Relaxed structures from a DFT study of a Si dangling bond (backed by three Si, a centre of the Pb family) near the interface of SiO2 on Si(111)

They can include metastable forms and reference structures, such as a clean host or a free molecule. Learned potentials proposed many of the starting structures, and made any amorphous part.

A periodic cell (H11O170Si364, charge -1), relaxed in HSE06:
545
Lattice="11.5491 13.3358 0 -11.5491 13.3358 0 -0.2515 0.7446 30.4363" pbc="T T T"
Si 1.853 10.273 0.328
Si -2.006 3.628 0.567
Si -1.997 16.944 0.568
Si -0.109 0.284 0.707
Si 0.033 6.947 0.745
Si -1.925 10.245 0.69
Si -5.936 10.332 0.7
Si 5.565 10.326 0.706
Si -3.932 13.543 0.665
Si 7.599 13.543 0.669
Si -0.071 13.588 0.711
Si 0.025 20.236 0.744
Si 3.756 20.265 0.746
Si -1.977 23.593 0.686
Si 1.85 23.614 0.743
Si 1.956 3.468 0.76
Si 3.744 6.975 0.751
Si -7.768 13.733 0.802
Si 3.741 13.698 0.804
Si 1.955 16.783 0.764
Si -5.874 16.949 0.845
Si 5.667 16.924 0.847
Si -3.929 6.856 0.862
Si -3.936 20.193 0.865
Si -0.088 2.511 1.448
Si -3.941 9.173 1.359
Si 0.057 9.206 1.447
Si 7.57 9.174 1.361
Si 1.854 12.393 1.4
Si -3.901 15.804 1.408
Si 7.651 15.803 1.411
Si 1.894 5.737 1.487
Si -1.925 5.818 1.483
Si -7.792 9.153 1.528
Si 3.636 9.22 1.472
Si -9.697 12.524 1.451
Si -5.872 12.525 1.511
Si -1.996 12.468 1.472
Si 5.663 12.522 1.511
Si 9.539 12.475 1.479
Si -0.083 15.82 1.452
Si -1.94 19.134 1.486
Si 1.897 19.054 1.49
Si -0.062 22.475 1.499
Si 5.664 19.149 1.588
Si -5.902 19.172 1.59
Si -7.728 15.845 1.766
Si 3.815 15.816 1.769
Si -0.079 2.497 3.824
Si -1.965 5.806 3.838
Si 1.871 5.786 3.849
Si -0.068 9.145 3.798
Si -3.929 9.157 3.758
Si 3.771 9.154 3.819
Si 7.612 9.157 3.759
Si -9.702 12.5 3.822
Si -1.995 12.476 3.827
Si 1.848 12.493 3.775
Si 9.543 12.48 3.834
Si -3.9 15.808 3.795
Si -0.073 15.825 3.826
Si 7.643 15.808 3.797
Si -1.963 19.135 3.842
Si -0.075 22.476 3.848
Si -7.774 9.15 3.872
Si -5.856 12.497 3.863
Si 5.682 12.494 3.862
Si 1.871 19.11 3.854
Si -5.864 19.164 3.919
Si 5.683 19.157 3.918
Si -7.758 15.828 4.053
Si 3.785 15.819 4.055
Si -3.905 4.7 4.601
Si -0.057 4.701 4.646
Si -2 8.048 4.585
Si 1.852 8.031 4.599
Si -5.833 8.059 4.634
Si 5.699 8.068 4.627
Si -7.786 11.383 4.635
Si -3.922 11.364 4.601
Si -0.06 11.367 4.596
Si 3.75 11.375 4.622
Si 7.616 11.364 4.603
Si -1.99 14.7 4.612
Si 9.557 14.705 4.614
Si -3.909 18.035 4.601
Si -0.059 18.028 4.649
Si -2.017 21.376 4.595
Si 1.851 21.351 4.614
Si -0.074 24.71 4.61
Si 3.776 4.728 4.727
Si -9.724 14.703 4.663
Si -5.804 14.703 4.675
Si 1.825 14.682 4.66
Si 5.742 14.698 4.676
Si 3.779 18.054 4.729
Si -3.911 4.708 6.959
Si -0.065 4.705 6.993
Si -2.005 8.04 6.957
Si 1.853 8.03 6.953
Si -5.837 8.053 6.989
Si 5.71 8.055 6.981
Si -7.78 11.377 6.995
Si -3.918 11.361 6.963
Si -0.076 11.371 6.954
Si 3.766 11.376 6.981
Si 7.627 11.362 6.964
Si -9.717 14.697 7.018
Si -5.821 14.698 7.017
Si -1.995 14.703 6.973
Si 1.831 14.694 7.014
Si 5.725 14.697 7.017
Si 9.552 14.705 6.975
Si -3.909 18.043 6.959
Si -0.064 18.037 6.996
Si -2.006 21.374 6.966
Si 1.853 21.362 6.967
Si -0.079 24.708 6.968
Si 3.779 4.717 7.051
Si 3.779 18.049 7.054
Si 1.838 10.25 7.745
Si 1.838 23.585 7.749
Si -0.092 0.246 7.787
Si -1.995 3.595 7.752
Si 1.849 3.591 7.788
Si -3.919 6.929 7.769
Si -0.07 6.936 7.752
Si 3.781 6.948 7.772
Si -5.844 10.273 7.771
Si -1.991 10.26 7.758
Si 5.699 10.273 7.769
Si -7.769 13.6 7.785
Si -3.905 13.575 7.771
Si -0.091 13.578 7.784
Si 3.778 13.596 7.783
Si 7.643 13.576 7.772
Si -5.824 16.932 7.762
Si -1.996 16.928 7.752
Si 1.849 16.922 7.79
Si 5.726 16.93 7.763
Si -3.925 20.264 7.769
Si -0.073 20.268 7.758
Si 3.784 20.279 7.777
Si -1.997 23.595 7.763
Si -1.997 3.601 10.099
Si 1.851 3.593 10.133
Si -3.924 6.932 10.134
Si -0.061 6.935 10.111
Si 3.782 6.933 10.117
Si 1.83 10.242 10.098
Si -5.844 10.27 10.128
Si -1.993 10.264 10.125
Si 5.704 10.27 10.125
Si -7.771 13.6 10.15
Si -3.916 13.576 10.121
Si -0.098 13.579 10.14
Si 3.777 13.599 10.147
Si 7.632 13.576 10.121
Si 11.451 13.58 10.143
Si -5.817 16.931 10.104
Si -1.996 16.935 10.1
Si 1.851 16.928 10.134
Si 5.732 16.93 10.105
Si -3.925 20.267 10.133
Si -0.062 20.269 10.116
Si 3.782 20.268 10.121
Si -1.994 23.6 10.128
Si 1.83 23.578 10.102
Si -0.087 2.482 10.884
Si -1.983 5.828 10.882
Si 1.864 5.818 10.907
Si -0.086 9.141 10.941
Si -7.781 9.156 10.877
Si -3.913 9.162 10.913
Si 3.767 9.157 10.874
Si -9.71 12.458 10.881
Si -5.84 12.484 10.932
Si 1.839 12.457 10.88
Si 5.708 12.484 10.931
Si -7.746 15.85 10.887
Si -3.901 15.8 10.884
Si -0.087 15.816 10.884
Si 3.803 15.848 10.887
Si 7.648 15.8 10.884
Si -5.855 19.142 10.907
Si 5.695 19.141 10.909
Si -1.984 19.162 10.884
Si 1.864 19.152 10.91
Si -3.916 22.498 10.912
Si -0.087 22.476 10.943
Si -2.019 12.474 10.959
Si 9.529 12.475 10.959
Si -0.083 2.485 13.224
Si -1.967 5.832 13.229
Si 3.76 9.153 13.212
Si -9.72 12.442 13.225
Si 1.828 12.442 13.224
Si -3.887 15.796 13.23
Si -0.083 15.82 13.224
Si 7.661 15.796 13.23
Si -7.732 15.877 13.232
Si 3.817 15.876 13.232
Si -1.968 19.167 13.229
Si 3.76 22.489 13.214
Si 1.876 5.815 13.267
Si -0.102 9.131 13.317
Si -3.911 9.166 13.273
Si -5.845 12.486 13.296
Si -2.047 12.484 13.331
Si 5.704 12.487 13.295
Si 9.502 12.484 13.331
Si -5.862 19.13 13.265
Si 5.687 19.13 13.267
Si 1.876 19.151 13.27
Si -3.912 22.502 13.273
Si -0.101 22.467 13.319
Si -9.662 14.706 13.834
Si 1.887 14.705 13.833
Si -3.885 4.694 13.929
Si -5.854 8.043 13.941
Si 5.694 8.043 13.94
Si -3.885 18.03 13.93
Si -0.053 4.702 14.018
Si 1.866 8.034 14.046
Si -7.782 11.357 14.02
Si 3.766 11.357 14.018
Si -5.831 14.739 14.021
Si 5.718 14.738 14.02
Si -0.054 18.037 14.019
Si 1.866 21.37 14.048
Si -2.037 8.012 14.13
Si -0.12 11.37 14.064
Si -1.976 14.721 14.111
Si 9.574 14.722 14.11
Si -2.038 21.348 14.13
Si -0.119 24.706 14.064
Si -3.96 11.354 14.181
Si 7.588 11.354 14.179
Si -7.78 18.064 14.178
Si 3.769 18.063 14.179
Si -9.622 14.682 16.115
Si 1.927 14.682 16.115
Si -3.86 17.995 16.243
Si 7.689 17.994 16.242
Si -5.86 8.041 16.256
Si 5.689 8.041 16.255
Si -0.022 4.711 16.364
Si 1.876 8.036 16.398
Si -7.815 11.344 16.364
Si 3.733 11.343 16.363
Si -0.18 11.363 16.421
Si -5.834 14.749 16.363
Si 5.714 14.748 16.363
Si -0.022 18.047 16.365
Si 1.876 21.372 16.4
Si -0.179 24.699 16.421
Si -2.076 7.948 16.526
Si -1.945 14.744 16.502
Si 9.604 14.744 16.5
Si -2.076 21.284 16.526
Si -4.008 11.332 16.599
Si 7.541 11.332 16.597
Si -7.781 18.072 16.622
Si 3.768 18.071 16.623
Si -7.752 13.584 17.021
Si 3.797 13.584 17.021
Si 1.815 3.45 17.145
Si 1.763 10.274 17.087
Si -11.479 13.624 17.056
Si 0.07 13.624 17.056
Si 1.815 16.786 17.145
Si 1.763 23.611 17.089
Si -1.934 3.68 17.229
Si -4.102 6.79 17.151
Si -0.041 6.926 17.166
Si -3.938 13.642 17.166
Si 7.611 13.642 17.163
Si -5.752 16.981 17.152
Si -1.935 17.015 17.23
Si 5.797 16.981 17.152
Si -4.103 20.126 17.151
Si -0.041 20.262 17.166
Si 3.851 7.055 17.3
Si -5.995 10.155 17.267
Si -2.066 10.168 17.306
Si 5.554 10.155 17.266
Si 3.851 20.39 17.301
Si -2.066 23.505 17.303
H -7.808 13.62 18.5
H 3.741 13.619 18.5
O -10.999 13.795 18.634
O 0.55 13.795 18.634
O 1.528 2.993 18.723
O -4.642 6.47 18.701
O 1.649 10.302 18.718
O 1.526 16.33 18.722
O -4.643 19.806 18.701
O 1.648 23.642 18.721
O -4.118 13.857 18.791
O 7.435 13.858 18.788
O -5.417 17.22 18.759
O 6.134 17.219 18.759
O -1.821 3.913 18.867
O 4.136 7.45 18.902
O -6.305 9.851 18.88
O 5.245 9.851 18.879
O -1.821 17.25 18.868
O 4.137 20.785 18.904
O -2.015 9.966 18.954
O -2.014 23.307 18.951
Si 0.172 6.822 19.496
Si -10.347 14.967 19.54
Si 1.202 14.968 19.54
Si 0.171 20.159 19.496
Si -4.991 18.515 19.646
Si 6.559 18.513 19.646
Si -7.008 8.731 19.849
Si 4.542 8.732 19.848
H 1.216 5.843 19.873
H 1.215 19.181 19.874
O -1.286 6.27 20.039
O -1.287 19.607 20.038
O 0.61 8.284 20.104
Si 1.618 9.562 20.142
O -3.575 11.684 20.113
O 7.973 11.685 20.114
O 0.607 21.622 20.102
Si 1.617 22.898 20.144
Si -2.026 4.824 20.202
Si -3.52 13.29 20.162
Si 8.03 13.292 20.16
Si -2.027 18.161 20.203
O -2.008 13.797 20.345
O 9.545 13.794 20.344
O -9.004 14.432 20.26
O 2.545 14.436 20.259
Si -2.65 10.389 20.378
Si -2.65 23.726 20.376
O -3.618 4.915 20.452
O 3.145 9.198 20.515
O -3.619 18.252 20.451
O 3.144 22.532 20.515
O 0.135 1.901 20.715
O 0.133 15.238 20.714
O -6.235 18.713 20.675
O 5.315 18.711 20.675
O -3.562 22.58 21.046
O -6.015 8.498 21.129
O 5.536 8.497 21.128
O -3.563 9.246 21.052
O 1.116 10.65 21.213
O 1.117 23.983 21.219
O -1.493 10.718 21.432
O -4.35 13.83 21.4
O 7.202 13.839 21.395
Si -0.905 14.23 21.433
Si 10.645 14.229 21.433
O -1.493 24.054 21.43
O -1.419 4.153 21.519
O -6.785 14.728 21.548
O 4.764 14.73 21.548
O -1.421 17.492 21.521
Si -8.382 14.8 21.696
Si 3.167 14.803 21.696
O -0.153 12.898 21.937
O -0.152 26.233 21.938
Si -4.835 9.156 22.05
Si 6.718 9.156 22.047
Si -0.114 11.288 22.02
Si -0.116 24.623 22.019
O -8.836 16.294 22.13
O 2.714 16.299 22.129
Si -6.358 18.844 22.285
Si 5.191 18.844 22.285
Si -5.521 14.217 22.397
Si 6.03 14.22 22.394
O 1.393 6.829 22.598
O -5.239 10.615 22.617
O 6.316 10.615 22.614
O -1.526 15.115 22.644
O 10.024 15.113 22.645
O 1.394 20.171 22.595
O -4.911 6.087 22.681
O -4.91 19.422 22.681
O 3.944 6.438 22.767
O -8.904 13.775 22.842
O 2.641 13.78 22.841
O 3.943 19.776 22.764
Si -1.119 3.343 22.868
Si -1.119 16.68 22.868
H 0.627 7.26 22.976
H 0.619 20.586 22.972
O -6.428 17.436 23.074
O 5.118 17.439 23.077
O 0.421 3.435 23.241
O 0.422 16.774 23.238
O -5.965 12.969 23.285
O 5.593 12.97 23.281
O -4.435 8.393 23.44
O -4.961 15.338 23.396
O 6.589 15.341 23.394
O -4.427 21.728 23.435
Si 1.984 3.388 23.518
O 0.023 10.83 23.546
Si 1.985 16.725 23.517
O 0.015 24.167 23.547
Si 2.554 6.343 23.618
Si 2.554 19.68 23.615
Si -5.508 11.563 23.892
Si 6.046 11.563 23.889
Si -4.519 6.885 24.013
Si -4.515 20.221 24.011
O -1.864 4.006 24.12
O 2.446 4.806 24.064
O -1.862 17.342 24.123
O 2.442 18.145 24.064
Si -5.562 16.612 24.155
Si 5.985 16.612 24.156
Si -9.281 14.039 24.404
Si 2.269 14.041 24.405
O -3.122 6.319 24.631
O -9.208 15.628 24.649
O 2.342 15.631 24.648
O -3.118 19.654 24.629
O -10.796 13.593 24.674
O 0.754 13.595 24.679
O -6.734 11.052 24.802
O 4.818 11.055 24.794
O -4.328 17.394 24.807
O 7.219 17.395 24.807
O -4.221 11.755 24.867
O 7.335 11.755 24.863
H -1.688 13.108 24.895
H 9.86 13.108 24.892
O 2.368 7.139 25.022
Si 0.723 10.579 24.968
O 2.301 10.883 24.962
O 2.369 20.479 25.02
Si 0.719 23.914 24.966
O 2.297 24.215 24.956
Si -2.906 4.755 25.069
Si -2.904 18.091 25.07
O -5.737 19.966 25.06
O 5.806 19.961 25.061
O 0.589 9.016 25.295
O -8.241 13.246 25.349
O 3.314 13.251 25.344
O 0.584 22.353 25.298
O -6.533 16.2 25.374
O 5.017 16.197 25.376
Si -8.004 11.664 25.588
Si 3.551 11.668 25.59
Si -0.434 13.062 25.644
Si -0.435 26.399 25.64
O 0.001 11.543 26.039
O 0.004 24.881 26.042
Si 1.467 7.931 26.107
Si 1.467 21.268 26.103
Si -4.015 11.979 26.463
Si 7.532 11.968 26.461
O -2.453 4.641 26.614
O -2.453 17.98 26.617
Si -5.814 19.618 26.647
Si 5.733 19.61 26.646
O -2.618 11.301 26.911
O 8.937 11.298 26.912
O -4.042 13.543 26.851
O 7.504 13.53 26.859
Si -6.463 16.6 26.939
Si 5.086 16.593 26.942
O 0.334 7.132 26.965
O -0.572 13.962 26.962
O 10.98 13.964 26.959
O 5.792 18.049 27.036
O -5.759 18.055 27.035
O 0.339 20.468 26.968
O -4.513 7.027 27.176
O 2.464 8.581 27.199
O -7.789 11.453 27.179
O 3.775 11.463 27.177
O -4.503 20.363 27.175
O 2.465 21.92 27.198
O 4.369 6.821 27.271
O 6.36 11.228 27.25
O -5.196 11.258 27.263
O 4.361 20.142 27.273
O -7.914 16.661 27.614
O 3.637 16.657 27.62
O -5.629 15.474 27.725
O 5.924 15.47 27.725
O -0.614 3.147 27.806
O -0.931 9.369 27.796
O -3.065 15.748 27.803
O 8.491 15.738 27.793
O -0.612 16.481 27.796
O -0.921 22.708 27.8
Si -2.127 3.701 27.897
O -9.975 15.118 27.939
O 1.574 15.118 27.938
Si -2.122 17.038 27.897
Si 3.751 8.086 28.046
O -6.67 9.233 28.025
Si -6.538 10.837 28.01
Si 5.015 10.842 28.02
Si -4.248 14.692 27.969
Si 7.303 14.686 27.969
Si 3.757 21.419 28.032
Si -0.022 1.66 28.057
O -2.084 7.049 28.098
Si -0.646 7.787 28.088
O 4.869 9.24 28.058
Si -2.243 10.273 28.103
Si -0.022 14.993 28.06
O -2.077 20.386 28.105
Si -0.642 21.124 28.087
Si -2.24 23.607 28.102
O -3.485 9.237 28.25
Si -3.576 7.63 28.308
Si -3.574 20.962 28.312
O -3.476 22.571 28.26
Si -8.856 15.978 28.721
Si 2.694 15.97 28.725
O -2.33 4.413 29.34
O -2.316 17.751 29.342
O -0.45 1.082 29.499
O 0 7.604 29.544
O 3.387 7.654 29.541
O -2.096 11.096 29.474
O -6.479 11.345 29.529
O 5.118 11.374 29.526
O -4.239 14.087 29.46
O 7.321 14.09 29.464
O -0.458 14.433 29.504
O 0.01 20.956 29.546
O 3.388 21.023 29.538
O -2.076 24.429 29.477
O 1.99 3.817 29.603
O -8.037 14.916 29.639
O 3.513 14.916 29.646
O 1.991 17.152 29.605
O -4.264 7.229 29.694
O -4.26 20.56 29.697
H 1.613 24.32 29.688
H -6.286 17.7 29.801
H 5.262 17.687 29.803
